Relaxed surfaces of BiNiAsO5 (P-1)

Miller indices refer to the conventional cell with roughly a = 5.2 Å, b = 6.7 Å, c = 6.8 Å, alpha = 111.2°, beta = 107.6°, gamma = 95.4°. A slab's termination, or an adsorbate's site, needn't be the most stable one. Unless it was free, the lattice is the bulk crystal's, which may come from another functional.

A (100) slab (12 As, 12 Bi, 12 Ni and 60 O atoms), relaxed in r2SCAN:
96
Lattice="6.8364 0 0 -1.9304 12.5094 0 0 0 28.2709" pbc="T T F"
O 4.154 4.565 7.227
O -0.23 10.82 7.227
Bi 1.958 4.692 7.407
Bi 4.411 10.947 7.407
O -0.201 5.544 7.926
O 2.252 11.799 7.926
O 6.649 0.316 8.104
O 2.266 6.571 8.104
Ni 4.899 1.137 8.526
As 5.27 4.687 8.478
Ni 0.516 7.391 8.526
As 0.886 10.942 8.478
O 3.099 1.949 8.626
O 5.552 8.204 8.626
O 5.753 3.083 8.894
O 1.37 9.337 8.894
O 1.951 4.231 9.56
O 4.404 10.486 9.56
O 4.702 5.373 9.907
O 0.318 11.628 9.907
As 2.442 2.618 9.998
Ni 2.871 6.2 10.035
As 4.895 8.873 9.998
Ni -1.513 12.455 10.035
O 5.396 0.818 10.414
O 1.013 7.073 10.414
O 1.056 1.818 10.541
O 3.509 8.072 10.541
Bi 5.839 2.734 11.212
Bi 1.455 8.988 11.212
O 3.521 2.784 11.293
O -0.862 9.038 11.293
O 2.673 5.772 12.069
O -1.71 12.027 12.069
Bi 0.357 5.851 12.196
Bi 2.81 12.106 12.196
O 2.687 0.492 12.831
O 5.14 6.746 12.831
O 5.204 1.479 13.019
O 0.821 7.733 13.019
Ni 3.335 2.389 13.321
As 3.789 5.852 13.341
Ni -1.048 8.643 13.32
As -0.595 12.107 13.341
O 1.505 3.246 13.51
O 3.958 9.501 13.51
O 4.306 4.252 13.699
O -0.078 10.507 13.699
O 0.365 5.485 14.572
O 2.818 11.74 14.572
O 0.713 0.236 14.761
O 3.166 6.491 14.761
As 0.883 3.885 14.93
As 3.336 10.139 14.93
Ni 5.719 1.093 14.95
Ni 1.336 7.348 14.95
O 3.85 2.003 15.252
O -0.533 8.258 15.252
O 6.367 2.99 15.44
O 1.984 9.245 15.44
Bi 4.314 3.886 16.075
Bi -0.07 10.14 16.075
O 1.998 3.964 16.202
O 4.451 10.219 16.202
O 5.533 0.698 16.977
O 1.15 6.953 16.978
Bi 3.216 0.748 17.059
Bi 5.669 7.003 17.059
O 1.162 1.664 17.73
O 3.615 7.919 17.73
O 3.658 2.664 17.857
O -0.725 8.919 17.857
Ni 1.8 3.537 18.236
Ni 4.253 9.791 18.236
As 6.612 0.864 18.273
As 2.229 7.118 18.273
O -0.031 4.363 18.364
O 2.422 10.618 18.364
O 2.72 5.506 18.711
O -1.664 11.76 18.711
O 3.301 0.399 19.377
O 5.754 6.654 19.377
O 5.956 1.533 19.645
O 1.572 7.788 19.645
Ni 4.156 2.345 19.745
Ni -0.228 8.6 19.745
As -0.599 5.05 19.793
As 1.854 11.304 19.793
O 2.406 3.166 20.166
O 4.858 9.421 20.167
O 4.872 4.192 20.345
O 0.489 10.447 20.345
Bi 2.713 5.045 20.864
Bi -1.671 11.3 20.864
O 0.518 5.171 21.044
O 2.971 11.426 21.044

A (1-11) slab (12 As, 12 Bi, 12 Ni and 60 O atoms), relaxed in r2SCAN:
96
Lattice="8.0975 0 0 3.547 14.858 0 0 0 27.0445" pbc="T T F"
O 0.748 1.147 8.183
O 2.521 8.576 8.183
O 1.433 3.882 8.701
O 3.206 11.311 8.7
O 4.039 5.591 8.892
O 5.813 13.019 8.892
As 8.588 2.526 9.113
As 10.361 9.955 9.113
O 6.983 3.074 9.317
O 8.756 10.503 9.317
Bi 6.184 5.472 9.53
Bi 7.958 12.901 9.53
Ni 1.63 0.093 9.606
Ni 3.404 7.522 9.606
Bi 3.008 4.387 10.218
Bi 4.782 11.815 10.217
O 6.259 0.468 10.433
O 8.032 7.897 10.433
O 1.141 1.898 10.592
O 5.105 7.196 10.642
O 2.914 9.327 10.592
O 6.879 14.625 10.642
O 2.209 6.354 10.7
O 3.983 13.783 10.7
Ni 5.912 2.362 10.887
Ni 7.685 9.792 10.887
O 5.313 4.304 11.026
O 7.087 11.733 11.027
O 7.887 5.323 11.315
O 9.661 12.752 11.315
As 8.784 6.776 11.411
As 10.558 14.205 11.411
O 4.391 1.801 12.185
O 6.165 9.23 12.185
As 3.538 0.333 12.251
As 5.311 7.762 12.252
O 7.028 2.753 12.47
O 8.801 10.182 12.47
Ni 6.483 4.722 12.743
Ni 8.256 12.151 12.743
O 1.997 0.65 12.9
Bi 1.116 2.778 12.887
O 3.77 8.079 12.901
Bi 2.889 10.207 12.887
O 9.078 7.321 12.964
O 10.852 14.75 12.963
O 6.104 6.645 13.204
O 7.877 14.074 13.204
O 2.933 5.28 13.84
O 4.706 12.709 13.841
O 5.266 3.846 14.144
O 8.056 4.603 14.081
O 7.039 11.275 14.144
O 9.829 12.033 14.081
Bi 6.147 1.718 14.157
Bi 7.92 9.147 14.158
Ni 2.553 7.203 14.302
Ni 4.327 14.632 14.302
O 8.332 1.743 14.574
O 10.106 9.172 14.575
As 3.725 4.163 14.793
As 5.499 11.592 14.793
O 2.872 2.695 14.859
O 4.645 10.123 14.86
As 8.35 5.149 15.634
As 10.123 12.578 15.634
O 9.247 6.602 15.729
O 11.02 14.031 15.729
O 1.95 0.192 16.018
O 3.723 7.621 16.018
Ni 1.351 2.133 16.158
Ni 3.125 9.562 16.158
O 6.827 5.57 16.345
O 8.6 13 16.345
O 3.931 4.729 16.403
O 5.704 12.158 16.403
O 6.122 2.597 16.453
O 7.896 10.027 16.453
O 1.004 4.027 16.612
O 2.778 11.457 16.612
Bi 4.255 0.11 16.828
Bi 6.028 7.538 16.827
Ni 5.632 4.402 17.439
Ni 7.406 11.832 17.439
Bi 2.852 6.452 17.515
Bi 4.625 13.881 17.515
O 8.377 1.422 17.727
O 10.151 8.851 17.727
As 6.772 1.969 17.931
As 8.546 9.398 17.931
O 4.997 6.334 18.152
O 6.77 13.763 18.153
O 5.83 0.614 18.344
O 7.603 8.043 18.344
O 6.516 3.348 18.862
O 8.289 10.777 18.862

A (10-1) slab (12 As, 12 Bi, 12 Ni and 60 O atoms), relaxed in r2SCAN:
96
Lattice="7.5972 0 0 -1.0461 11.7318 0 0 0 28.3949" pbc="T T F"
O 3.005 4.33 7.313
O 6.281 10.196 7.313
O 1.193 2.184 7.841
O 4.469 8.05 7.841
Ni 0.491 0.147 7.878
Ni 3.767 6.013 7.878
O 3.901 1.847 8.139
O -0.421 7.713 8.139
As 2.673 2.992 8.276
As 5.948 8.857 8.276
O 6.539 1.036 8.515
O 2.217 6.902 8.515
O 5.013 5.539 9.287
O 0.692 11.405 9.287
Bi 7.146 2.824 9.399
Bi 2.825 8.69 9.399
Bi 4.741 0.466 9.617
Bi 0.419 6.332 9.617
O 2.364 3.48 9.874
O 5.639 9.346 9.874
O 5.302 2.261 10.582
O 0.98 8.126 10.582
As 1.505 0.27 10.847
As 4.78 6.136 10.847
O 0.293 1.482 10.944
O 3.569 7.348 10.944
O 2.971 0.953 11.353
Ni 3.574 2.991 11.428
O 6.247 6.819 11.353
Ni -0.748 8.857 11.428
O 4.291 4.886 11.867
O 1.307 5.767 11.861
O -0.031 10.752 11.867
O 4.583 11.633 11.861
Ni 6.339 1.755 12.327
Ni 2.017 7.621 12.327
O 7 3.807 12.398
O 2.678 9.673 12.398
O 2.08 3.303 12.813
O 5.356 9.168 12.813
As 0.888 4.512 12.907
As 4.163 10.378 12.907
O 4.666 2.527 13.162
O 0.345 8.393 13.162
O -0.094 1.253 13.918
O 3.182 7.119 13.918
Bi 5.238 4.4 13.968
Bi 0.917 10.266 13.968
Bi 2.906 1.912 14.427
Bi 6.182 7.778 14.427
O 0.641 5.059 14.477
O 3.917 10.925 14.477
O 3.478 3.785 15.233
O -0.844 9.651 15.233
As 7.257 1.8 15.488
As 2.935 7.666 15.488
O 6.064 3.01 15.582
O 1.742 8.876 15.582
O 1.144 2.505 15.997
O 4.42 8.371 15.997
Ni 1.806 4.557 16.068
Ni 5.081 10.423 16.068
O 6.837 0.545 16.534
O 3.854 1.426 16.528
O 2.515 6.411 16.534
O -0.468 7.292 16.528
Ni 4.571 3.321 16.967
O 5.173 5.36 17.042
Ni 0.249 9.187 16.967
O 0.852 11.226 17.042
As 3.364 0.176 17.548
O 0.254 4.83 17.451
As 6.64 6.042 17.548
O 3.529 10.696 17.451
O 2.843 4.052 17.813
O 6.118 9.918 17.813
O 5.78 2.832 18.521
O 1.459 8.698 18.521
Bi 3.403 5.846 18.778
Bi -0.918 11.712 18.778
Bi 0.998 3.488 18.996
Bi 4.274 9.354 18.996
O 3.131 0.773 19.108
O 6.407 6.639 19.107
O 1.605 5.276 19.88
O 4.881 11.142 19.88
As 5.472 3.321 20.119
As 1.15 9.187 20.119
O 4.244 4.465 20.256
O -0.078 10.331 20.256
Ni 4.378 0.3 20.517
Ni 0.056 6.166 20.517
O 6.951 4.128 20.554
O 2.629 9.994 20.554
O 5.139 1.982 21.082
O 0.817 7.848 21.082

A (001) slab (8 As, 8 Bi, 8 Ni and 40 O atoms), relaxed in r2SCAN:
64
Lattice="8.0975 0 0 2.1908 8.6431 0 0 0 26.9191" pbc="T T F"
O 4.024 1.109 7.517
Bi 5.504 7.731 7.916
Bi 6.133 0.99 8.013
O 7.595 7.594 8.086
O 5.065 3.523 8.671
O 10.071 8.056 8.76
O 7.45 4.885 8.893
Ni 3.629 2.165 9.195
Ni 8.706 6.414 9.199
O 2.302 0.485 9.281
As 5.983 4.599 9.628
O 2.129 5.258 9.582
As 0.72 0.231 9.917
O 5.146 1.029 9.922
O 5.262 6.164 9.898
O 8.069 1.707 10.146
O 3.078 2.937 10.885
As 2.314 4.438 11.01
O 8.225 7.201 11.028
O 6.161 3.819 11.159
As 5.303 0.038 11.318
O 3.104 7.952 11.309
O 8.899 4.171 11.767
Ni 7.678 2.52 11.926
Ni 4.7 6.852 11.878
O 5.925 8.502 11.902
O 3.323 5.288 12.138
O 6.255 0.955 12.38
Bi 4.959 3.844 13.069
O 5.853 5.771 13.121
O 0.733 1.414 13.232
Bi 10.143 8.142 13.42
Bi 8.002 5.35 13.499
O 7.123 3.435 13.687
Bi 2.897 1.005 13.85
O 4.194 7.72 13.798
O 1.601 3.894 14.539
O 6.725 8.204 14.781
Ni 8.276 2.328 14.993
O 4.122 4.99 15.017
Ni 5.348 6.64 15.041
O 7.055 0.678 15.152
As 2.553 4.81 15.601
O 6.944 5.54 15.61
O 1.695 1.03 15.76
As 5.542 0.411 15.909
O 1.822 6.291 15.891
O 4.779 1.912 16.034
O 7.885 3.142 16.774
O 2.711 3.819 16.997
As 7.137 4.617 17.002
O 4.785 7.328 17.021
As 1.874 0.25 17.291
O 7.918 8.233 17.337
O 5.555 4.363 17.638
Ni 4.228 2.684 17.725
Ni 9.439 7.078 17.72
O 2.597 8.607 18.026
O 2.792 1.326 18.248
O 8.074 5.436 18.159
O 2.453 5.898 18.833
Bi 1.724 3.858 18.906
Bi 4.543 5.761 19.003
O 3.832 3.74 19.402
